Relaxed surfaces of CuHf2N3 (R-3m)

Miller indices refer to the conventional cell with roughly a = 3.2 Å, c = 25.9 Å. A slab's termination, or an adsorbate's site, needn't be the most stable one. Unless it was free, the lattice is the bulk crystal's, which may come from another functional.

A (10-17) slab (10 Cu, 20 Hf and 30 N atoms), relaxed in r2SCAN:
60
Lattice="6.5509 0 0 -1.6377 10.6307 0 0 0 26.0987" pbc="T T F"
Cu 0.004 0.426 8.282
N 1.638 3.267 8.575
N 4.913 3.274 8.565
N 4.912 9.177 8.576
N 1.636 6.244 8.718
N 4.916 6.267 8.739
Hf 0.019 7.807 8.697
Hf 3.256 7.806 8.697
N 1.638 9.109 8.654
Hf 0.002 4.432 8.813
Hf 3.273 4.426 8.806
Cu 1.565 1.782 9.635
Cu 4.986 1.787 9.629
Hf 1.638 9.713 10.582
Hf 4.913 9.721 10.642
N 0 4.92 10.827
N 3.275 4.918 10.82
N -0.006 7.968 10.787
N 3.282 7.966 10.787
N 1.645 0.359 10.859
N 4.906 0.362 10.856
Hf 1.639 6.179 11.009
Hf 4.912 6.189 10.995
Cu 0.006 3.536 12.03
Cu 3.269 3.55 12.04
Hf 1.643 0.77 12.901
Hf 4.908 0.769 12.899
N 1.638 6.789 12.996
N 4.913 6.781 12.999
N 4.912 9.723 13.019
N 0 2.042 13.103
N 3.275 2.049 13.099
N 1.639 9.738 13.08
Hf -0.005 8.061 13.198
Hf 3.281 8.061 13.2
Cu 1.632 5.294 14.069
Cu 4.92 5.28 14.059
Hf 3.277 2.642 15.104
Hf -0.001 2.652 15.09
N -0.007 8.472 15.24
N 3.283 8.469 15.243
N 1.644 0.863 15.312
N 4.907 0.865 15.312
N 1.637 3.91 15.272
N 4.914 3.912 15.279
Hf 1.638 9.74 15.457
Hf 4.913 9.748 15.516
Cu 0.072 7.049 16.463
Cu 3.203 7.044 16.47
Hf 1.635 4.399 17.286
Hf 4.916 4.405 17.293
Hf 1.619 1.024 17.401
Hf 4.932 1.024 17.402
N 0.002 2.587 17.381
N 3.273 2.564 17.36
N 4.913 10.352 17.444
N 0 5.564 17.524
N 3.276 5.556 17.534
N 1.639 10.284 17.523
Cu 1.634 8.405 17.817

A (1 0 -1 10) slab (6 Cu, 12 Hf and 18 N atoms), relaxed in r2SCAN:
36
Lattice="3.2754 0 0 0 12.5939 0 0 0 25.3431" pbc="T T F"
N 0 2.553 7.505
Hf 1.638 1.316 7.787
N 0 12.307 8.124
N 0 9.364 8.481
Hf 1.638 10.603 8.519
Cu 1.638 6.708 8.656
Hf 0 3.576 9.256
N 1.638 4.901 9.275
N 1.638 1.864 9.813
Cu 0 8.137 9.825
Hf 0 0.133 10.346
N 1.638 11.438 10.41
Hf 1.638 5.628 11.268
N 0 6.95 11.283
N 0 4.016 11.69
Cu 1.638 10.296 11.847
Hf 1.638 2.395 12.115
N 0 1.095 12.191
Hf 0 7.7 13.228
N 1.638 9 13.152
Cu 0 12.393 13.496
N 1.638 6.08 13.653
N 1.638 3.146 14.06
Hf 0 4.467 14.075
N 0 11.252 14.933
Hf 1.638 9.963 14.997
Cu 1.638 1.959 15.518
N 0 8.231 15.531
N 0 5.195 16.068
Hf 1.638 6.519 16.087
Cu 0 3.387 16.687
Hf 0 12.087 16.824
N 1.638 0.732 16.863
N 1.638 10.383 17.219
Hf 0 8.78 17.556
N 1.638 7.543 17.838

A (0001) slab (4 Cu, 8 Hf and 12 N atoms), relaxed in r2SCAN:
24
Lattice="3.2754 0 0 0 5.6732 0 0 0 31.6376" pbc="T T F"
Cu 1.547 0.82 8.383
N 3.183 5.532 9.187
N 1.545 2.631 9.286
Hf 1.545 4.498 10.132
Hf 3.184 1.748 10.267
N 1.545 0.777 11.644
N 3.183 3.633 11.592
Hf 3.183 5.507 13.028
Hf 1.545 2.67 13.061
N 3.183 1.729 13.932
N 1.545 4.56 13.929
Cu 3.188 1.726 15.777
Cu 1.55 4.576 15.777
N 3.194 1.733 17.623
N 1.557 4.575 17.625
Hf 1.557 0.792 18.494
Hf 3.195 3.628 18.528
N 1.557 2.685 19.91
N 3.195 5.502 19.962
Hf 3.194 1.715 21.288
Hf 1.557 4.637 21.423
N 1.557 0.831 22.268
N 3.195 3.603 22.368
Cu 1.557 2.642 23.172

A (0001) slab (8 Cu, 16 Hf and 24 N atoms), relaxed in r2SCAN:
48
Lattice="6.5509 0 0 3.2754 5.6732 0 0 0 31.6376" pbc="T T F"
Cu 6.329 1.914 8.278
Cu 4.691 4.75 8.278
N 6.314 0.014 9.081
N 4.677 2.851 9.081
N 7.897 2.819 9.183
N 6.259 5.656 9.183
Hf 4.602 0.917 10.028
Hf 2.964 3.753 10.028
Hf 1.4 0.959 10.161
Hf 6.313 3.796 10.161
N 3.032 1.902 11.487
N 6.289 1.891 11.54
N 4.652 4.728 11.54
N 7.945 4.738 11.487
Hf 6.292 0.002 12.922
Hf 4.655 2.838 12.922
Hf 3.017 0.002 12.956
Hf 7.93 2.838 12.956
N 1.383 0.949 13.826
N 4.654 0.947 13.824
N 3.016 3.783 13.824
N 6.296 3.786 13.826
Cu 1.382 0.949 15.672
Cu 4.658 0.949 15.672
Cu 3.02 3.786 15.672
Cu 6.295 3.786 15.672
N 1.381 0.948 17.518
N 4.661 0.951 17.52
N 3.024 3.788 17.52
N 6.294 3.785 17.518
Hf 3.023 1.896 18.422
Hf 6.298 1.896 18.388
Hf 4.66 4.733 18.388
Hf 7.936 4.733 18.422
N 3.026 0.007 19.804
N 7.939 2.843 19.804
N 4.645 2.833 19.857
N 9.558 5.669 19.857
Hf 1.365 0.939 21.183
Hf 6.278 3.775 21.183
Hf 4.713 0.981 21.316
Hf 3.076 3.818 21.316
N 6.332 1.915 22.161
N 4.694 4.752 22.161
N 3.001 1.884 22.263
N 7.914 4.72 22.263
Cu 7.899 2.821 23.066
Cu 6.262 5.657 23.066
